Relaxed surfaces of Co12Ni9Te4 (Pmm2)

Miller indices refer to the conventional cell with roughly a = 3.6 Å, b = 7.2 Å, c = 13.1 Å. A slab's termination, or an adsorbate's site, needn't be the most stable one. Unless it was free, the lattice is the bulk crystal's, which may come from another functional.

A (001) slab (12 Co, 9 Ni and 4 Te atoms, net moment 27.5 μB), relaxed in r2SCAN with the first 12 atoms held:
25
Lattice="3.5964 0 0 0 7.1579 0 0 0 24.8366" pbc="T T F"
Co 0 0 10.618
Co 1.798 1.782 10.626
Co 0 3.579 10.62
Co 1.798 5.376 10.626
Co 1.798 0 12.313
Co 0 1.787 12.314
Co 1.798 3.579 12.312
Co 0 5.371 12.314
Co 0 0 13.999
Co 1.798 1.787 14.003
Co 0 3.579 14.006
Co 1.798 5.371 14.003
Te 0 0 7.149
Te 0 3.579 7.15
Ni 1.798 0 8.91
Ni 0 1.789 8.915
Ni 1.798 3.579 8.913
Ni 0 5.369 8.915
Ni 1.798 0 15.65
Ni 0 1.815 15.692
Ni 0 5.343 15.692
Ni 1.798 3.579 15.753
Ni 0 0 17.403
Te 1.798 1.782 17.644
Te 1.798 5.376 17.644

A (110) slab (48 Co, 36 Ni and 16 Te atoms, net moment 109.9 μB), relaxed in r2SCAN with the first 38 atoms held:
100
Lattice="8.0106 0 0 0 13.1898 0 0 0 26.3142" pbc="T T F"
Co 4.781 1.685 11.15
Ni 0.776 3.383 11.15
Ni 4.781 5.392 11.15
Te 4.781 8.005 11.15
Ni 0.776 9.798 11.15
Co 4.781 11.493 11.15
Co 0.776 13.187 11.15
Te 2.332 5.242 11.932
Co 6.378 -0.001 11.953
Co 2.377 1.688 11.955
Ni 6.374 3.395 11.95
Ni 6.375 9.786 11.951
Co 2.382 11.501 11.957
Co 3.974 -0.001 12.757
Co 7.979 1.691 12.757
Ni 3.974 3.397 12.757
Te 7.979 8.055 12.757
Ni 3.974 9.765 12.757
Co 7.979 11.495 12.757
Co 1.57 -0.001 13.562
Co 5.571 1.688 13.559
Ni 1.574 3.395 13.564
Te 5.616 5.242 13.582
Ni 1.573 9.786 13.563
Co 5.566 11.501 13.557
Co 3.167 1.685 14.364
Ni 7.172 3.383 14.364
Ni 3.167 5.392 14.364
Te 3.167 8.005 14.364
Ni 7.172 9.798 14.364
Co 3.167 11.493 14.364
Co 7.172 13.187 14.364
Te 0.718 5.242 15.146
Co 4.764 -0.001 15.166
Co 0.763 1.688 15.168
Ni 4.759 3.395 15.164
Ni 4.761 9.786 15.165
Co 0.767 11.501 15.171
Te 7.175 3.566 6.403
Co 0.715 1.589 7.324
Ni 4.798 3.235 7.267
Ni 4.746 9.996 7.275
Co 0.717 11.664 7.32
Co 4.684 13.177 7.362
Te 6.284 8.039 7.61
Ni 2.436 3.12 7.927
Ni 2.428 10.076 7.884
Co 2.363 0.034 8.045
Co 6.381 1.595 8.035
Ni 6.204 5.439 7.964
Co 6.392 11.608 8.042
Te 3.73 5.2 8.429
Ni 7.922 9.801 8.6
Ni 0.006 3.414 8.785
Co 7.952 0.002 8.874
Co 3.998 1.655 8.856
Co 3.991 11.538 8.859
Te 1.628 8.157 9.241
Ni 5.595 9.707 9.499
Co 1.576 1.709 9.6
Ni 5.561 3.436 9.582
Co 1.561 11.487 9.579
Co 5.588 13.183 9.627
Ni 3.181 3.444 10.339
Te 7.255 5.294 10.251
Co 7.159 1.724 10.372
Ni 3.172 9.768 10.366
Co 7.17 11.436 10.352
Co 3.165 13.185 10.417
Co 2.362 0.009 15.916
Co 6.402 1.723 15.944
Ni 2.377 3.42 15.924
Co 6.385 11.471 15.944
Ni 2.358 9.702 16.005
Te 6.333 8.051 16.073
Co 7.98 0.007 16.695
Co 3.921 1.696 16.726
Co 3.955 11.477 16.715
Ni 7.967 3.422 16.768
Ni 7.996 9.764 16.79
Te 4.185 5.267 16.98
Co 1.568 11.513 17.441
Co 5.59 0.031 17.472
Co 1.556 1.676 17.487
Ni 5.577 3.273 17.549
Ni 1.7 5.395 17.489
Ni 5.525 9.831 17.578
Te 1.655 7.994 17.909
Co 7.161 1.604 18.307
Ni 3.195 3.405 18.304
Co 7.152 11.617 18.273
Co 3.148 13.129 18.284
Ni 3.126 9.993 18.376
Co 4.667 1.595 18.967
Co 4.772 11.641 19.019
Co 0.853 13.106 18.984
Ni 0.757 10.043 19.105
Te 0.77 3.693 19.19
Ni 2.35 1.664 19.706
Te 6.347 9.874 20.006

A (010) slab (24 Co, 18 Ni and 8 Te atoms, net moment 54.4 μB), relaxed in r2SCAN with the first 25 atoms held:
50
Lattice="3.5964 0 0 0 13.1898 0 0 0 26.8343" pbc="T T F"
Co 1.798 0.001 10.709
Co 0 1.696 10.709
Ni 1.798 3.425 10.709
Te 0 5.185 10.709
Ni 0 7.798 10.709
Ni 1.798 9.793 10.709
Co 0 11.505 10.709
Co 0 0.001 12.496
Co 1.798 1.689 12.491
Ni 0 3.404 12.493
Te 1.798 7.948 12.546
Ni 0 9.794 12.491
Co 1.798 11.501 12.496
Co 1.798 0.003 14.288
Co 0 1.695 14.288
Ni 1.798 3.391 14.288
Te 0 5.135 14.288
Ni 1.798 9.807 14.288
Co 0 11.499 14.288
Te 1.798 7.948 16.029
Co 0 0.001 16.08
Co 1.798 1.689 16.085
Ni 0 3.404 16.083
Ni 0 9.794 16.085
Co 1.798 11.501 16.08
Te 0 4.678 6.593
Ni 1.798 3.131 7.102
Co 0 1.611 7.239
Ni 1.798 9.979 7.245
Co 0 11.546 7.293
Co 1.798 13.181 7.266
Te 1.798 7.935 8.703
Ni 0 3.427 8.867
Co 0 0.013 8.985
Co 1.798 1.696 8.988
Ni 0 9.762 8.956
Co 1.798 11.495 8.98
Co 0 1.692 17.83
Ni 1.798 9.789 17.85
Co 0 11.502 17.812
Co 1.798 13.17 17.819
Ni 1.798 3.435 17.871
Ni 0 7.83 17.975
Te 0 5.187 18.105
Co 1.798 1.623 19.52
Co 1.798 11.514 19.548
Co 0 13.174 19.537
Ni 0 3.187 19.605
Ni 0 9.896 19.567
Te 1.798 8.214 19.963

A (111) slab (48 Co, 36 Ni and 16 Te atoms, net moment 109 μB), relaxed in r2SCAN with the first 38 atoms held:
100
Lattice="8.0106 0 0 1.6146 13.5757 0 0 0 27.1756" pbc="T T F"
Ni 6.375 7.797 11.408
Co 8.787 11.291 11.435
Ni 1.574 1.206 11.462
Te 7.979 5.924 11.781
Co 2.382 9.462 11.82
Co 4.781 12.93 11.835
Te 5.616 2.996 11.917
Ni 7.172 1.005 12.237
Ni 3.974 7.586 12.186
Co 6.378 11.103 12.215
Co 7.979 9.266 12.596
Co 2.377 12.744 12.617
Ni 3.167 2.956 12.712
Ni 4.759 0.827 13.017
Ni 1.573 7.415 12.974
Co 3.974 10.912 12.997
Te 3.167 5.495 13.331
Te 0.718 2.626 13.436
Co 5.566 9.083 13.374
Co 7.979 12.556 13.397
Ni 2.359 0.638 13.801
Ni 7.172 7.238 13.755
Co 1.57 10.722 13.778
Co 3.167 8.885 14.157
Co 5.571 12.364 14.176
Ni 4.761 7.036 14.53
Ni 7.97 0.446 14.584
Co 7.172 10.53 14.557
Te 6.365 5.164 14.904
Co 8.778 8.701 14.942
Te 4.001 2.235 15.039
Co 3.167 12.17 14.957
Ni 2.359 6.825 15.308
Co 4.764 10.342 15.337
Ni 5.557 0.244 15.359
Co 6.365 8.506 15.718
Co 8.773 11.983 15.739
Ni 1.552 2.196 15.834
Co 8.425 11.413 7.055
Ni 2.169 9.766 7.377
Co 4.561 12.442 7.642
Te 5.56 2.285 7.673
Co 6.162 10.796 7.937
Co 7.06 0.127 8.055
Te 1.507 7.389 8.1
Ni 7.925 9.294 8.191
Ni 3.179 1.678 8.377
Co 2.328 12.079 8.395
Co 6.377 13.503 8.744
Co 3.979 10.298 8.767
Ni 0.803 1.438 8.995
Ni 5.639 8.609 9.045
Co 7.947 11.76 9.227
Co 1.644 10.035 9.626
Co 3.969 13.409 9.631
Ni 4.598 3.637 9.688
Ni 3.229 8.205 9.787
Ni 6.382 1.573 9.947
Te 2.092 3.36 9.945
Te 4.858 6.293 9.942
Co 5.563 11.625 10.009
Co 9.548 13.293 10.324
Co 7.173 9.815 10.375
Ni 8.797 7.985 10.565
Ni 3.939 1.383 10.7
Co 3.172 11.464 10.742
Co 4.762 9.614 11.086
Co 7.16 13.141 11.088
Ni 3.145 0.106 16.144
Ni 7.988 6.623 16.093
Co 2.353 10.165 16.084
Te 1.697 4.731 16.539
Co 3.959 8.308 16.45
Co 6.398 11.836 16.495
Te 7.067 1.92 16.642
Ni 5.574 6.508 16.838
Co 7.976 9.969 16.856
Ni 2.371 13.523 16.868
Co 1.551 8.113 17.217
Co 3.941 11.629 17.25
Co 5.637 9.84 17.639
Ni 3.179 6.377 17.659
Ni 7.966 13.309 17.691
Co 7.207 7.942 17.999
Co 1.58 11.453 17.982
Te 2.605 1.54 18.352
Ni 8.724 6.05 18.386
Co 3.161 9.559 18.372
Ni 5.573 13.013 18.401
Co 4.851 7.895 18.626
Co 7.205 11.235 18.765
Ni 8.109 1.625 18.886
Ni 6.37 5.949 19.023
Co 8.835 9.401 19.018
Ni 3.189 13 19.163
Co 4.663 11.071 19.402
Te 7.833 4.043 19.627
Te 4.061 5.928 19.928
Ni 2.353 10.958 20.115
Te 8.809 13.081 20.108

A (112) slab (48 Co, 36 Ni and 16 Te atoms, net moment 108.6 μB), relaxed in r2SCAN with the first 38 atoms held:
100
Lattice="8.0106 0 0 3.2292 14.6724 0 0 0 25.1802" pbc="T T F"
Te 7.979 3.722 10.7
Ni 6.375 5.631 10.733
Co 4.781 7.517 10.761
Co 3.185 9.393 10.783
Co 9.594 11.266 10.801
Ni 7.989 13.151 10.822
Ni 3.167 0.624 10.977
Ni 3.974 5.259 11.449
Co 2.382 7.17 11.49
Co 8.787 9.039 11.503
Co 7.185 10.912 11.521
Ni 5.589 12.799 11.548
Te 0.718 0.147 11.615
Te 3.167 2.973 12.122
Ni 1.573 4.925 12.182
Co 7.979 6.814 12.206
Co 6.378 8.69 12.225
Co 4.781 10.556 12.242
Ni 3.189 12.445 12.273
Ni 7.172 4.585 12.908
Co 5.566 6.469 12.928
Co 3.974 8.337 12.948
Co 2.377 10.207 12.967
Ni 8.787 12.083 12.986
Te 7.231 14.096 13.098
Te 6.365 2.314 13.588
Ni 4.761 4.223 13.622
Co 3.167 6.109 13.65
Co 9.581 7.985 13.672
Co 7.979 9.858 13.69
Ni 6.374 11.744 13.711
Ni 4.781 13.889 13.866
Ni 2.359 3.851 14.337
Co 8.778 5.762 14.379
Co 7.172 7.631 14.392
Co 5.571 9.504 14.41
Ni 3.974 11.392 14.437
Te 10.343 13.411 14.504
Te 6.746 1.514 6.407
Ni 0.533 0.084 7.328
Ni 2.342 7.744 7.26
Co 8.677 9.389 7.344
Co 7.064 11.185 7.342
Co 5.412 12.975 7.389
Te 1.539 5.402 7.488
Ni 7.943 7.214 7.908
Co 6.334 8.973 8.003
Co 4.772 10.78 8.008
Ni 9.491 14.366 7.981
Ni 4.935 2.011 8.065
Co 3.119 12.607 8.121
Te 2.445 1.372 8.232
Ni 5.62 6.76 8.598
Co 2.409 10.365 8.619
Co 8.802 12.177 8.644
Co 4.034 8.549 8.656
Ni 7.172 14.096 8.673
Te 4.86 4.421 9.028
Ni 3.193 6.321 9.245
Co 9.585 8.216 9.389
Co 7.935 10.088 9.414
Co 6.34 11.971 9.404
Ni 4.763 13.903 9.439
Ni 8.797 5.977 9.97
Te 5.58 0.847 10.143
Co 7.169 7.858 10.064
Co 5.566 9.737 10.123
Co 3.974 11.619 10.111
Ni 10.35 13.507 10.172
Ni 8.015 3.477 15.039
Te 1.746 1.541 15.115
Co 6.391 5.404 15.077
Co 4.78 7.295 15.058
Co 3.183 9.176 15.11
Ni 9.571 11.072 15.176
Ni 5.572 3.206 15.764
Co 4.002 5.071 15.754
Co 2.396 6.955 15.758
Co 8.795 8.833 15.787
Ni 7.175 10.733 15.896
Te 5.545 12.682 16.14
Co 1.511 4.812 16.527
Co 6.323 8.537 16.507
Ni 3.145 2.999 16.599
Co 7.964 6.669 16.568
Ni 4.722 10.341 16.562
Ni 3.054 12.537 16.79
Co 7.227 4.385 17.095
Co 5.63 6.352 17.144
Ni 0.716 2.443 17.158
Co 4.001 8.114 17.159
Ni 2.427 9.951 17.253
Te 8.777 11.74 17.736
Ni 6.367 2.252 17.816
Co 4.939 4.252 17.777
Co 3.231 5.899 17.804
Co 9.699 7.746 17.812
Ni 8.015 9.371 17.891
Te 7.804 0.247 17.957
Te 4.048 2.174 18.759

A (101) slab (36 Co, 27 Ni and 12 Te atoms, net moment 80.7 μB), relaxed in r2SCAN with the first 29 atoms held:
75
Lattice="7.1579 0 0 0 13.6714 0 0 0 24.7285" pbc="T T F"
Ni 0 8.002 10.6
Ni 3.579 8.034 10.609
Ni 1.782 1.384 10.659
Ni 5.376 1.384 10.659
Co 1.782 9.677 11.056
Co 5.376 9.677 11.056
Ni 0 3.31 11.184
Co 0 11.305 11.5
Co 3.579 11.303 11.5
Te 0 5.831 11.872
Te 3.579 5.879 11.885
Co 1.787 12.935 11.945
Co 5.371 12.935 11.945
Ni 1.784 7.549 12.34
Ni 5.374 7.549 12.34
Ni 0 0.912 12.394
Ni 3.579 0.899 12.391
Co 0 9.197 12.789
Co 3.579 9.198 12.79
Te 1.837 2.692 12.88
Te 5.32 2.692 12.88
Co 1.787 10.833 13.235
Co 5.371 10.833 13.235
Co 0 12.458 13.679
Co 3.579 12.464 13.68
Ni 1.782 0.438 14.129
Ni 5.376 0.438 14.129
Ni 0 7.056 14.069
Ni 3.579 7.088 14.078
Ni 3.579 9.286 7.22
Ni 0 9.381 7.196
Co 1.802 10.733 7.749
Co 5.356 10.733 7.749
Te 0 7.017 7.926
Te 3.579 6.985 8.141
Co 3.579 12.238 8.166
Co 0 12.269 8.154
Co 1.833 0.15 8.578
Co 5.325 0.15 8.578
Ni 1.77 8.551 8.845
Ni 5.388 8.551 8.845
Ni 0 1.638 8.886
Ni 3.579 1.768 9.009
Te 1.722 3.394 8.954
Te 5.435 3.394 8.954
Co 0 10.16 9.391
Co 3.579 10.152 9.379
Ni 0 5.172 9.511
Co 1.796 11.791 9.843
Co 5.362 11.791 9.843
Co 0 13.383 10.278
Co 3.579 13.407 10.274
Co 1.804 8.704 14.484
Co 5.354 8.704 14.484
Ni 0 2.35 14.753
Co 0 10.354 14.895
Co 3.579 10.374 14.887
Co 1.79 11.998 15.353
Co 5.368 11.998 15.353
Te 0 4.949 15.562
Ni 1.784 6.666 15.773
Ni 5.374 6.666 15.773
Ni 3.579 13.66 15.844
Ni 0 13.641 15.859
Co 0 8.322 16.132
Co 3.579 8.349 16.134
Te 1.802 1.61 16.592
Te 5.356 1.61 16.592
Co 1.794 9.916 16.554
Co 5.364 9.916 16.554
Co 0 11.473 16.98
Co 3.579 11.48 16.975
Te 3.579 6.226 17.424
Ni 1.788 12.949 17.468
Ni 5.37 12.949 17.468

A (011) slab (24 Co, 18 Ni and 8 Te atoms, net moment 54.9 μB), relaxed in r2SCAN with the first 21 atoms held:
50
Lattice="3.5964 0 0 0 15.0069 0 0 0 28.5019" pbc="T T F"
Ni 1.798 11.516 11.849
Ni 1.798 3.842 11.942
Co 0 7.681 11.892
Co 1.798 6.197 12.697
Co 0 10.025 12.659
Ni 0 2.089 12.893
Ni 0 12.383 13.421
Ni 0 4.694 13.507
Co 1.798 8.538 13.466
Te 0 14.799 14.14
Co 1.798 10.877 14.241
Co 0 7.049 14.274
Te 1.798 3.097 14.437
Co 0 9.391 15.042
Ni 1.798 13.253 14.979
Ni 1.798 5.562 15.081
Co 1.798 7.906 15.847
Co 0 11.733 15.804
Co 1.798 10.244 16.612
Ni 0 14.085 16.557
Ni 0 6.408 16.666
Ni 0 8.65 7.261
Te 0 11.107 7.625
Co 1.798 7.354 8.085
Ni 1.798 9.711 8.666
Co 0 5.965 8.859
Co 0 8.271 9.549
Co 1.798 4.53 9.639
Ni 0 10.635 10.216
Ni 0 3.097 10.41
Co 1.798 6.814 10.381
Te 1.798 1.452 10.917
Te 0 13.015 10.964
Co 1.798 9.171 11.084
Co 0 5.357 11.174
Co 1.798 12.545 17.31
Co 0 8.758 17.395
Te 1.798 4.784 17.654
Te 0 1.293 17.96
Co 0 11.082 18.126
Ni 1.798 7.326 18.218
Ni 1.798 14.709 18.256
Co 0 13.327 18.874
Co 1.798 9.63 18.963
Ni 0 5.833 19.168
Co 1.798 11.925 19.643
Ni 0 8.187 19.803
Co 0 10.497 20.436
Te 1.798 6.551 20.882
Ni 1.798 9.074 21.205

A (011) slab (36 Co, 27 Ni and 12 Te atoms, net moment 81.8 μB), relaxed in r2SCAN with the first 21 atoms held:
75
Lattice="3.5964 0 0 0 15.0069 0 0 0 34.7931" pbc="T T F"
Co 0 9.391 15.042
Ni 1.798 13.253 14.979
Ni 1.798 5.562 15.081
Co 1.798 7.906 15.847
Co 0 11.733 15.804
Co 1.798 10.244 16.612
Ni 0 14.085 16.557
Ni 0 6.408 16.666
Te 0 1.456 17.309
Co 0 8.762 17.416
Co 1.798 12.577 17.373
Te 1.798 4.759 17.498
Ni 1.798 14.93 18.141
Ni 1.798 7.257 18.233
Co 0 11.095 18.183
Co 0 13.439 18.95
Co 1.798 9.611 18.989
Ni 0 5.503 19.184
Ni 0 0.791 19.712
Ni 0 8.108 19.799
Co 1.798 11.952 19.757
Ni 0 8.552 7.306
Te 0 11.017 7.588
Co 1.798 7.3 8.162
Ni 1.798 9.665 8.68
Co 0 5.948 8.94
Co 0 8.252 9.612
Co 1.798 4.551 9.698
Ni 0 10.626 10.201
Ni 0 3.141 10.423
Co 1.798 6.82 10.467
Te 1.798 1.47 10.845
Te 0 13.024 10.913
Co 1.798 9.176 11.106
Co 0 5.376 11.262
Ni 1.798 11.521 11.799
Ni 1.798 3.85 11.998
Co 0 7.704 11.988
Co 0 10.054 12.645
Ni 0 2.028 12.766
Co 1.798 6.201 12.782
Ni 0 12.397 13.37
Co 1.798 8.562 13.489
Ni 0 4.666 13.587
Te 0 14.786 14.091
Co 1.798 10.898 14.223
Co 0 7.052 14.315
Te 1.798 3.032 14.4
Te 0 3.241 20.511
Co 1.798 14.296 20.495
Co 0 10.434 20.566
Te 1.798 6.491 20.767
Ni 1.798 1.675 21.263
Co 0 12.779 21.294
Ni 1.798 8.927 21.409
Co 0 0.134 22.038
Co 1.798 11.26 22.113
Co 1.798 13.608 22.807
Ni 0 2.507 22.925
Ni 0 9.759 22.942
Co 1.798 0.909 23.574
Co 0 12.119 23.635
Te 1.798 8.135 23.964
Co 0 14.439 24.347
Te 0 4.643 24.438
Ni 1.798 10.681 24.479
Ni 1.798 3.035 24.633
Co 0 1.644 25.188
Co 1.798 12.989 25.18
Ni 0 9.2 25.457
Co 1.798 0.256 25.894
Ni 0 11.558 26.046
Co 0 13.864 26.661
Te 1.798 9.947 27.159
Ni 1.798 12.471 27.437

A (101) slab (36 Co, 27 Ni and 12 Te atoms, net moment 81.9 μB), relaxed in r2SCAN with the first 32 atoms held:
75
Lattice="7.1579 0 0 0 13.6714 0 0 0 25.2537" pbc="T T F"
Ni 0 8.002 10.6
Ni 3.579 8.034 10.609
Ni 1.782 1.384 10.659
Ni 5.376 1.384 10.659
Co 1.782 9.677 11.056
Co 5.376 9.677 11.056
Ni 0 3.31 11.184
Co 0 11.305 11.5
Co 3.579 11.303 11.5
Te 0 5.831 11.872
Te 3.579 5.879 11.885
Co 1.787 12.935 11.945
Co 5.371 12.935 11.945
Ni 1.784 7.549 12.34
Ni 5.374 7.549 12.34
Ni 0 0.912 12.394
Ni 3.579 0.899 12.391
Co 0 9.197 12.789
Co 3.579 9.198 12.79
Te 1.837 2.692 12.88
Te 5.32 2.692 12.88
Co 1.787 10.833 13.235
Co 5.371 10.833 13.235
Co 0 12.458 13.679
Co 3.579 12.464 13.68
Ni 1.782 0.438 14.129
Ni 5.376 0.438 14.129
Ni 0 7.056 14.069
Ni 3.579 7.088 14.078
Co 1.782 8.731 14.526
Co 5.376 8.731 14.526
Ni 0 2.364 14.654
Ni 0 9.238 7.235
Ni 3.579 9.296 7.228
Co 1.765 10.711 7.741
Co 5.393 10.711 7.741
Te 3.579 6.976 8.112
Te 0 6.95 8.183
Co 3.579 12.217 8.154
Co 0 12.287 8.163
Co 1.84 0.162 8.574
Co 5.318 0.162 8.574
Ni 0 1.66 8.898
Ni 1.795 8.549 8.862
Ni 5.363 8.549 8.862
Ni 3.579 1.778 9.011
Te 1.732 3.396 9.013
Te 5.426 3.396 9.013
Co 0 10.163 9.377
Co 3.579 10.159 9.382
Co 1.79 11.793 9.833
Co 5.368 11.793 9.833
Co 0 13.393 10.279
Co 3.579 13.403 10.268
Co 0 10.39 14.932
Co 3.579 10.374 14.872
Co 1.795 12.012 15.362
Co 5.363 12.012 15.362
Te 0 4.937 15.548
Ni 0 0.026 15.72
Ni 1.796 6.656 15.767
Ni 5.362 6.656 15.767
Ni 3.579 13.649 15.838
Co 0 8.293 16.126
Co 3.579 8.389 16.155
Co 1.707 9.938 16.595
Co 5.451 9.938 16.595
Te 1.8 1.589 16.683
Te 5.357 1.589 16.683
Co 3.579 11.338 16.947
Co 0 11.642 17.033
Te 3.579 6.25 17.432
Ni 2.006 12.864 17.567
Ni 5.152 12.864 17.567
Ni 0 0.281 18.049
